Relaxed surfaces of Cs3AgI2 (Cmcm)

Miller indices refer to the conventional cell with roughly a = 5.5 Å, b = 45.0 Å, c = 5.3 Å. A slab's termination, or an adsorbate's site, needn't be the most stable one. Unless it was free, the lattice is the bulk crystal's, which may come from another functional.

A (010) slab (2 Ag, 6 Cs and 4 I atoms), relaxed in r2SCAN with the first 4 atoms held:
12
Lattice="5.3238 0 0 0 5.5305 0 0 0 35.3535" pbc="T T F"
Cs 1.331 2.765 15.231
I 3.993 0 15.457
I 1.331 2.765 19.177
Cs 3.993 0 19.304
Cs 1.331 0 7.978
Ag 3.993 2.765 9.316
Ag 1.331 2.765 10.374
Cs 3.993 0 11.639
Cs 1.331 2.765 23.126
I 3.993 0 23.18
Cs 3.993 0 27.037
I 1.331 2.765 27.033

A (010) slab (2 Ag, 6 Cs and 4 I atoms), relaxed in r2SCAN:
12
Lattice="5.3238 0 0 0 5.5305 0 0 0 35.135" pbc="T T F"
Cs 1.331 0 8.226
I 3.993 2.765 8.337
I 1.331 0 12.027
Cs 3.993 2.765 12.271
Cs 1.331 0 15.82
Ag 3.993 2.765 16.947
Ag 1.331 2.765 18.188
Cs 3.993 0 19.315
Cs 1.331 2.765 22.864
I 3.993 0 23.108
I 1.331 2.765 26.798
Cs 3.993 0 26.909

A (111) slab (6 Ag, 18 Cs and 12 I atoms), relaxed in r2SCAN:
36
Lattice="7.6766 0 0 -1.9922 22.6218 0 0 0 25.8259" pbc="T T F"
Cs 3.135 1.307 8.398
I 3.198 5.066 8.635
Cs 7.035 4.851 8.719
Ag 6.807 0.581 8.776
I -0.654 8.79 8.928
Cs 3.184 8.897 8.93
I 3.154 12.791 9.148
Cs -0.682 12.679 9.209
Cs 3.103 16.692 9.427
I -0.734 16.528 9.456
Cs -0.82 20.294 10.005
Ag 3 21.398 10.134
Ag 1.185 22.584 12.059
Cs 7.023 1.063 12.299
Cs 3.214 4.571 12.484
I 7.054 4.821 12.588
I 3.213 8.49 12.766
Cs -0.625 8.627 12.806
Cs 3.202 12.369 13.02
I -0.637 12.506 13.06
I 3.2 16.176 13.238
Cs -0.637 16.425 13.342
Cs 3.231 19.933 13.527
Ag -0.6 21.034 13.767
Ag 5.261 22.22 15.692
Cs 3.397 0.702 15.821
Cs 7.15 4.304 16.399
I 3.31 4.468 16.37
Cs 3.259 8.317 16.617
I -0.578 8.205 16.678
Cs -0.607 12.1 16.896
I 3.231 12.206 16.898
Ag 3.447 20.415 17.05
Cs 3.219 16.145 17.107
I -0.622 15.93 17.191
Cs -0.559 19.689 17.427

A (101) slab (12 Ag, 36 Cs and 24 I atoms), relaxed in r2SCAN:
72
Lattice="7.6766 0 0 0 45.0807 0 0 0 25.9687" pbc="T T F"
Cs 2.834 24.341 8.336
Cs 6.672 43.28 8.336
I 2.745 28.098 8.368
I 6.571 31.808 8.431
Cs 2.732 31.931 8.44
Cs 6.57 35.69 8.44
I 2.732 35.813 8.431
I 6.583 39.523 8.368
Cs 6.586 27.882 8.46
Cs 2.748 39.739 8.46
Ag 6.839 23.647 8.768
Ag 3.001 43.974 8.768
Cs 4.749 5.349 9.808
I 0.909 5.503 9.842
I 4.724 9.269 9.765
Cs 0.885 9.361 9.819
Cs 4.724 13.179 9.819
I 0.886 13.271 9.765
I 4.748 17.038 9.842
Cs 0.911 17.191 9.808
Ag 4.824 0.599 10.238
Cs 0.97 1.71 10.182
Cs 4.808 20.83 10.182
Ag 0.986 21.941 10.238
Ag 2.798 23.257 12.082
Ag 6.637 44.365 12.082
Cs 2.736 27.872 12.239
Cs 6.575 39.749 12.239
Cs 6.628 24.367 12.25
I 6.573 28.131 12.325
I 2.715 31.797 12.298
Cs 6.553 31.94 12.309
Cs 2.714 35.681 12.309
I 6.553 35.824 12.298
I 2.735 39.49 12.325
Cs 2.79 43.254 12.25
I 4.65 5.591 13.643
I 0.812 16.95 13.643
Cs 4.595 1.827 13.719
Cs 0.81 5.331 13.729
I 0.831 9.257 13.671
Cs 4.67 9.4 13.659
Cs 0.832 13.14 13.659
I 4.669 13.284 13.671
Cs 4.648 17.209 13.729
Cs 0.756 20.714 13.719
Ag 0.748 0.716 13.887
Ag 4.586 21.824 13.887
Ag 6.398 23.14 15.731
Ag 2.56 44.482 15.731
Cs 2.577 24.251 15.786
Cs 6.415 43.371 15.786
I 2.637 28.043 16.126
Cs 2.661 31.902 16.149
Cs 6.499 35.719 16.149
I 6.475 39.578 16.126
Cs 6.474 27.89 16.16
I 6.498 31.81 16.204
I 2.66 35.811 16.204
Cs 2.635 39.731 16.16
Ag 4.383 1.107 17.201
Ag 0.545 21.434 17.201
Cs 4.637 5.341 17.509
I 4.652 9.267 17.538
Cs 0.814 9.391 17.529
Cs 4.652 13.149 17.529
I 0.814 13.273 17.538
Cs 0.798 17.199 17.509
Cs 0.712 1.801 17.633
I 0.801 5.558 17.601
I 4.639 16.982 17.601
Cs 4.55 20.739 17.633

A (131) slab (6 Ag, 18 Cs and 12 I atoms), relaxed in r2SCAN with the first 16 atoms held:
36
Lattice="7.6766 0 0 1.7 23.263 0 0 0 27.9175" pbc="T T F"
Ag 8.892 20.799 11.906
I 3.207 14.348 12.239
Cs 5.054 21.863 12.178
Cs 7.046 14.567 12.295
Cs 7.192 2.056 13.06
I 3.354 2.275 13.116
Cs 3.207 18.023 13.177
Ag 7.046 19.087 13.448
I 7.192 5.879 14.036
Cs 3.354 6.003 14.068
Cs 7.192 9.671 15.004
I 3.354 9.795 15.035
Ag 5.2 19.851 15.623
Cs 9.038 20.915 15.894
I 7.192 13.399 15.955
Cs 3.354 13.618 16.011
Cs 8.879 22.795 8.49
Ag 4.9 21.895 8.661
Cs 3.376 3.021 9.341
I 7.216 3.217 9.345
Cs 6.871 18.879 9.582
Ag 3.02 20.046 9.841
I 3.337 6.849 10.272
Cs 7.175 6.952 10.335
Cs 3.292 10.631 11.278
I 7.128 10.756 11.274
Ag 3.413 17.89 16.716
Cs 3.446 1.042 16.786
Cs 7.117 17.103 16.817
I 7.283 1.259 16.864
I 3.407 4.829 17.773
Cs 7.244 4.93 17.776
Cs 3.394 8.614 18.71
I 7.233 8.625 18.757
I 3.399 12.311 19.649
Cs 7.236 12.262 19.651
